Relaxed surfaces of Hf3N4 (I-43d)

Miller indices refer to the conventional cell with roughly a = 6.7 Å. A slab's termination, or an adsorbate's site, needn't be the most stable one. Unless it was free, the lattice is the bulk crystal's, which may come from another functional.

A (310) slab (30 Hf and 40 N atoms), relaxed in r2SCAN with the first 28 atoms held:
70
Lattice="6.7077 0 0 -3.3539 10.6059 0 0 0 26.4312" pbc="T T F"
Hf 5.031 3.447 11.497
Hf 0 6.098 11.497
N -2.919 10.056 11.507
N 2.919 2.907 11.742
N 1.242 8.21 11.742
N 2.919 0.275 11.782
Hf 0.838 1.591 11.762
N 4.596 5.578 11.782
N 0.435 3.732 12.017
Hf 3.354 7.689 12.027
Hf 1.677 10.341 12.027
N -1.242 7.934 12.568
Hf 2.515 4.773 12.823
N 5.466 1.611 13.078
Hf 3.354 1.856 13.618
N 0.435 5.813 13.628
Hf -1.677 9.81 13.618
N 1.242 1.336 13.903
N 4.596 3.967 13.864
N 2.919 6.639 13.903
Hf 0.838 7.954 13.883
N 2.919 9.27 13.864
Hf 0 3.447 14.149
Hf -1.677 6.098 14.149
N 0.435 10.095 14.139
N 2.112 3.692 14.689
Hf 5.869 0.53 14.944
N -1.242 7.974 15.199
N 5.192 1.175 7.887
Hf 5.596 2.991 8.683
N -1.454 10.208 8.791
Hf 6.561 0.227 9.147
N 3.771 3.898 9.143
Hf 3.364 0.936 9.23
N 1.21 1.985 9.546
N -0.333 4.618 9.746
Hf 4.482 5.908 9.69
N -0.437 7.214 9.73
Hf 1.537 7.889 9.692
N 1.239 9.857 9.762
N 3.634 7.839 9.876
Hf 1.787 3.87 10.039
N 5.511 1.738 10.442
Hf -1.155 9.114 10.47
N 2.097 5.835 10.962
Hf 3.4 8.154 15.623
Hf 1.599 5.564 15.755
N 3.642 1.549 15.951
N -0.497 2.376 15.973
Hf 4.167 3.722 16.016
N 1.277 7.747 16.046
N -2.118 10.365 16.027
N -0.465 5.108 16.187
Hf 0.016 9.908 16.171
N 3.712 5.885 16.344
Hf 1.584 2.07 16.399
N 2.029 10.206 16.993
N 2.033 3.903 17.317
Hf -1.118 7.06 17.378
Hf 5.378 1.589 17.737
N 3.633 8.041 17.866
Hf -2.397 10.01 17.99
N 4.667 3.465 18.082
Hf -0.073 4.421 18.109
Hf 1.577 8.174 18.055
N -0.461 9.062 18.081
N 0.606 1.469 18.326
Hf 3.301 5.334 18.34
N 1.256 6.218 18.387
N -1.458 5.828 18.891
